Relaxed point defects in Mg3HgTe4 (P-43m)

Each is one defect in a periodic cell, named by the atoms that it adds and removes. Nearby atoms may have rearranged, and its site needn't be the most stable one. Unless it was free, the lattice is the bulk crystal's, which may come from another functional.

One interstitial Al atom (AlHg6Mg18Te24, charge +3), loosely relaxed in HSE06:
49
Lattice="6.459 -6.459 6.459 6.459 -6.459 -6.459 6.459 12.9179 0" pbc="T T T"
Te 8.18 -4.757 -4.774
Te 11.215 -1.714 -4.764
Te 8.093 1.674 -4.835
Te 11.299 4.793 -4.804
Mg 9.698 6.446 -3.267
Mg 9.691 -6.616 -3.236
Mg 6.296 -3.274 -3.226
Al 9.698 -3.24 -3.25
Mg 9.709 0.148 -3.217
Mg 12.935 3.206 -3.239
Te 11.23 -4.759 -1.738
Te 1.707 -1.705 -1.673
Te 8.153 -1.714 -1.734
Te 4.851 1.599 -1.707
Te 8.154 4.742 -1.688
Te 14.62 -1.629 -1.63
Te 11.331 1.64 -1.625
Te 14.557 4.775 -1.644
Te 11.26 8.031 -1.623
Hg 6.833 6.754 -0.375
Mg 3.255 3.216 -0.164
Mg 16.175 -3.222 0.005
Hg 12.975 -0.007 -0.028
Mg 9.78 3.25 -0.008
Mg 16.097 3.172 -0.008
Hg 12.912 6.391 -0.031
Mg 9.71 9.635 0.002
Mg 9.69 -3.239 0.118
Hg 13.226 -6.802 0.304
Hg 6.222 0.273 0.292
Te 11.211 -8.123 1.62
Te 8.083 -4.866 1.605
Te 4.854 -1.706 1.627
Te 11.309 -1.624 1.607
Te 8.194 1.642 1.625
Te 14.56 1.601 1.641
Te 11.313 4.816 1.65
Te 8.126 8.085 1.658
Mg 9.652 -6.453 3.202
Mg 6.5 -3.293 3.205
Mg 12.894 -3.203 3.198
Mg 9.76 -0.016 3.206
Mg 6.63 3.246 3.227
Mg 12.936 3.204 3.186
Mg 9.724 6.437 3.205
Te 8.114 -1.638 4.741
Te 4.814 -4.791 4.795
Te 11.269 1.652 4.806
Hg 12.618 6.105 6.084

One interstitial Al atom (AlHg6Mg18Te24, charge +2, atomic moments summing to 0.5 μB), relaxed in HSE06:
49
Lattice="6.459 -6.459 6.459 6.459 -6.459 -6.459 6.459 12.9179 0" pbc="T T T"
Te 8.109 -4.8 -4.816
Te 11.267 -1.655 -4.818
Te 8.091 1.687 -4.818
Te 11.279 4.828 -4.783
Mg 9.675 -6.585 -3.221
Mg 6.317 -3.235 -3.225
Al 9.691 -3.231 -3.243
Mg 9.7 0.13 -3.223
Mg 12.912 3.228 -3.225
Mg 9.671 6.462 -3.224
Te 11.271 -4.806 -1.656
Te 8.108 -1.649 -1.659
Te 4.83 1.624 -1.687
Te 11.267 -11.236 -1.636
Te 1.684 -1.669 -1.645
Te 14.586 -1.61 -1.62
Te 11.306 1.649 -1.615
Te 8.118 4.773 -1.646
Te 14.533 4.802 -1.622
Te 11.26 8.068 -1.617
Hg 6.627 6.619 -0.188
Mg 3.228 3.232 -0.14
Mg 16.16 -3.19 0.018
Hg 12.963 0.025 0.002
Mg 16.1 3.207 0.008
Mg 9.739 3.252 0.009
Hg 12.885 6.42 0.001
Mg 9.679 9.648 0.013
Mg 9.687 -3.228 0.126
Hg 6.335 0.129 0.149
Hg 13.057 -6.604 0.155
Te 11.216 -8.09 1.629
Te 8.066 -4.841 1.632
Te 4.819 -1.683 1.638
Te 11.304 -1.612 1.631
Te 8.155 1.638 1.631
Te 14.55 1.639 1.668
Te 11.284 4.826 1.671
Te 8.094 8.099 1.67
Mg 9.65 -6.443 3.22
Mg 6.465 -3.254 3.222
Mg 12.901 -3.2 3.223
Mg 9.727 -0.002 3.219
Mg 6.598 3.241 3.236
Mg 12.914 3.228 3.236
Mg 9.705 6.47 3.234
Te 8.091 -1.62 4.762
Te 11.241 1.663 4.825
Hg 12.761 6.281 6.268

One interstitial Al atom (AlHg6Mg18Te24, charge +1), relaxed in HSE06:
49
Lattice="6.459 -6.459 6.459 6.459 -6.459 -6.459 6.459 12.9179 0" pbc="T T T"
Te 8.062 -4.85 -4.854
Te 8.077 1.668 -4.77
Te 11.256 4.855 -4.782
Mg 6.397 -3.294 -3.268
Mg 9.754 0.062 -3.269
Mg 6.448 3.274 -3.19
Mg 12.876 3.253 -3.196
Mg 9.681 6.498 -3.195
Mg 9.579 -6.474 -3.131
Mg 12.933 -3.116 -3.135
Te 8.282 -1.82 -1.815
Te 11.233 -11.219 -1.637
Te 4.798 -4.79 -1.58
Te 11.301 -4.839 -1.613
Te 14.565 -1.575 -1.569
Te 4.833 1.625 -1.563
Te 11.258 1.657 -1.588
Te 14.496 4.813 -1.563
Te 8.082 4.861 -1.624
Hg 6.712 -0.253 -0.261
Mg 3.184 -3.186 0.009
Hg 19.288 -0.003 -0.041
Mg 3.133 3.333 -0.004
Mg 9.653 3.269 0
Hg 6.475 6.558 -0.038
Hg 12.906 -6.449 0.093
Mg 9.73 -3.288 0.075
Mg 16.128 -3.195 0.056
Hg 12.898 0.035 0.067
Mg 16.117 3.243 0.051
Hg 12.856 6.46 0.063
Al 4.987 1.476 1.474
Te 4.839 -1.555 1.616
Te 8.018 1.629 1.615
Te 4.853 4.867 1.603
Te 11.247 -8.077 1.687
Te 8.061 -4.805 1.678
Te 11.244 -1.621 1.683
Te 14.535 1.664 1.69
Te 11.214 4.83 1.681
Te 8.075 8.158 1.666
Mg 6.439 -3.198 3.249
Mg 12.878 3.252 3.246
Mg 9.651 6.507 3.247
Mg 9.642 -6.447 3.267
Mg 9.661 0.029 3.251
Te 8.04 -1.577 4.817
Te 11.22 1.686 4.832
Te 14.516 4.838 4.831

One interstitial Al atom (AlHg6Mg18Te24, atomic moments summing to 0.6 μB), relaxed in HSE06:
49
Lattice="6.459 -6.459 6.459 6.459 -6.459 -6.459 6.459 12.9179 0" pbc="T T T"
Te 7.998 -4.894 -4.862
Te 8.077 1.661 -4.781
Te 11.215 4.83 -4.798
Mg 6.382 -3.318 -3.291
Mg 9.779 0.082 -3.286
Mg 9.654 -6.368 -3.19
Mg 12.821 -3.188 -3.191
Mg 12.877 3.286 -3.197
Mg 9.672 6.514 -3.223
Te 8.415 -1.956 -1.965
Te 4.753 1.71 -1.737
Te 8.066 -8.048 -1.615
Te 14.505 -1.612 -1.614
Te 11.254 1.697 -1.592
Te 17.668 1.657 -1.624
Te 8.095 4.86 -1.647
Te 11.228 8.134 -1.59
Te 11.339 -4.878 -1.546
Hg 6.824 -0.373 -0.37
Hg 6.492 6.551 -0.052
Mg 16.089 -3.204 0.02
Hg 12.914 0.042 0.014
Mg 9.662 3.296 0.026
Mg 16.102 3.268 0.014
Hg 12.877 6.466 0.014
Mg 9.633 9.729 0.034
Hg 12.974 -6.533 0.071
Mg 9.764 -3.299 0.074
Mg 3.267 3.18 0.134
Al 5.32 1.145 1.179
Te 8.033 -4.781 1.647
Te 4.875 4.915 1.593
Te 11.236 -8.093 1.674
Te 11.245 -1.572 1.654
Te 14.526 1.684 1.662
Te 11.233 4.877 1.672
Te 8.054 8.157 1.672
Te 4.747 -1.698 1.773
Te 8.156 1.736 1.767
Mg 9.619 -6.432 3.208
Mg 12.9 -3.157 3.212
Mg 12.868 3.261 3.225
Mg 9.615 6.493 3.248
Mg 6.461 -3.229 3.325
Mg 9.669 -0.004 3.316
Te 11.244 1.696 4.836
Te 14.528 4.825 4.808
Te 8.139 -1.687 4.902
Hg 12.817 6.408 6.404

One interstitial Al atom (AlHg6Mg18Te24, charge -1), relaxed in HSE06:
49
Lattice="6.459 -6.459 6.459 6.459 -6.459 -6.459 6.459 12.9179 0" pbc="T T T"
Te 7.948 -4.897 -4.87
Te 11.304 -1.521 -4.865
Te 8.061 1.683 -4.78
Te 11.201 4.805 -4.789
Mg 9.73 -6.264 -3.255
Mg 6.355 -3.306 -3.294
Mg 9.758 0.108 -3.278
Mg 12.735 -3.213 -3.2
Mg 12.901 3.299 -3.19
Mg 9.664 6.524 -3.239
Te 8.505 -2.054 -2.093
Te 4.664 1.817 -1.858
Te 8.097 -7.993 -1.657
Te 8.108 4.84 -1.672
Te 14.469 -1.62 -1.622
Te 17.662 1.61 -1.577
Te 11.241 1.739 -1.597
Te 11.203 8.138 -1.593
Te 11.331 -4.867 -1.471
Hg 6.905 -0.467 -0.421
Mg 9.64 -9.62 -0.013
Mg 16.072 -3.209 0.003
Hg 12.922 0.071 -0.017
Hg 6.51 6.493 -0.049
Hg 12.898 6.467 -0.024
Hg 13 -6.559 0.063
Mg 9.732 -3.257 0.088
Mg 9.659 3.309 0.072
Mg 9.638 9.715 0.088
Mg 3.326 3.095 0.175
Al 5.483 0.976 1.062
Te 7.988 -4.752 1.634
Te 11.219 -1.494 1.629
Te 14.527 1.712 1.65
Te 11.214 -8.077 1.673
Te 11.261 4.905 1.675
Te 8.036 8.117 1.684
Te 4.631 -1.819 1.942
Te 8.232 1.877 1.92
Mg 9.595 -6.387 3.184
Mg 12.847 -3.116 3.168
Mg 12.864 3.265 3.235
Mg 9.613 6.477 3.264
Mg 6.444 -3.246 3.387
Mg 9.651 0.026 3.354
Te 14.56 4.805 4.804
Te 8.168 -1.714 4.942
Te 11.276 1.691 4.869
Hg 12.834 6.346 6.41
